Relaxed structures: P4/mmm TiAl(101) on P-3m1 SrMg2Sb2(0001)

3 cells of TiAl(101) on 2 of SrMg2Sb2(0001), with [10-1] along [11-20]; the film is strained by −3.0% and −4.5% in the plane and +1.5% along its normal. The learned potential PET-MAD placed the film on the substrate, for up to three pairs of terminations. DFT then relaxed up to 6 Å on each side of the interface, with the rest of the substrate held and the rest of the film rigid, and the same atoms of each slab alone.

The interface (15 Al, 12 Mg, 12 Sb, 6 Sr and 15 Ti atoms), relaxed in r2SCAN+rVV10:
60
Lattice="4.7136 0 0 0 8.1642 0 0 0 46.08" pbc="T T F"
Mg 2.353 1.365 6.635
Mg 4.71 5.447 6.635
Sb 4.712 2.724 7.189
Sb 2.355 6.806 7.189
Sr 0.002 0.002 9.296
Sr 2.359 4.084 9.296
Sb 2.357 1.361 11.287
Sb 0 5.443 11.287
Mg 0 2.721 12.184
Mg 2.357 6.803 12.184
Mg 2.357 1.361 14.187
Mg 0 5.443 14.187
Sb 0 2.721 15.084
Sb 2.357 6.803 15.084
Sr 0 0 17.098
Sr 2.357 4.082 17.098
Sb 2.357 1.361 19.111
Sb 0 5.443 19.111
Mg 0 2.721 20.008
Mg 2.357 6.803 20.008
Mg 2.357 1.361 22.012
Mg 0 5.443 22.012
Sb 0 2.721 22.908
Sb 2.357 6.803 22.908
Sr 0.024 0.044 24.915
Sr 2.335 4.055 24.891
Sb 4.574 5.484 26.773
Sb 2.637 1.361 27.275
Mg 2.206 6.731 27.534
Mg 0.25 2.865 27.688
Ti 3.635 5.225 29.874
Ti 3.595 7.949 29.931
Al 1.191 1.148 30.009
Al 1.254 3.881 30.084
Al 1.263 6.59 30.107
Ti 3.575 2.503 30.163
Al 4.404 6.59 32.315
Al 4.38 1.125 32.36
Ti 1.98 2.494 32.378
Al 4.389 3.886 32.358
Ti 2.05 5.235 32.376
Ti 2.041 7.95 32.374
Al 2.804 1.147 34.704
Ti 0.447 2.508 34.704
Al 2.804 3.869 34.704
Ti 0.447 5.229 34.704
Al 2.804 6.59 34.704
Ti 0.447 7.951 34.704
Al 1.235 1.146 37.043
Ti 3.592 2.506 37.026
Al 1.235 3.867 37.043
Ti 3.592 5.228 37.026
Al 1.235 6.589 37.043
Ti 3.592 7.949 37.026
Ti 2.006 2.504 39.338
Ti 2.006 5.226 39.338
Ti 2.006 7.947 39.338
Al 4.378 1.143 39.491
Al 4.378 3.864 39.491
Al 4.378 6.585 39.491

The strained slab of P4/mmm TiAl(101) alone (15 Al and 15 Ti atoms), relaxed in r2SCAN+rVV10:
30
Lattice="4.7136 0 0 0 8.1642 0 0 0 23.04" pbc="T T F"
Al 1.249 1.171 6.735
Al 1.249 3.893 6.735
Al 1.249 6.614 6.734
Ti 3.616 2.532 6.915
Ti 3.616 5.254 6.915
Ti 3.616 7.975 6.915
Al 4.389 1.172 9.189
Ti 2.02 2.532 9.181
Al 4.388 3.893 9.189
Ti 2.02 5.254 9.181
Al 4.389 6.614 9.189
Ti 2.02 7.975 9.181
Al 2.814 1.172 11.522
Ti 0.457 2.533 11.522
Al 2.814 3.894 11.522
Ti 0.457 5.254 11.522
Al 2.814 6.615 11.522
Ti 0.457 7.976 11.522
Ti 3.602 2.532 13.844
Ti 3.602 5.253 13.844
Ti 3.602 7.974 13.844
Al 1.244 1.171 13.861
Al 1.244 3.893 13.861
Al 1.244 6.614 13.861
Ti 2.015 2.53 16.156
Ti 2.015 5.251 16.156
Ti 2.015 7.972 16.156
Al 4.388 1.168 16.309
Al 4.388 3.889 16.309
Al 4.388 6.611 16.309
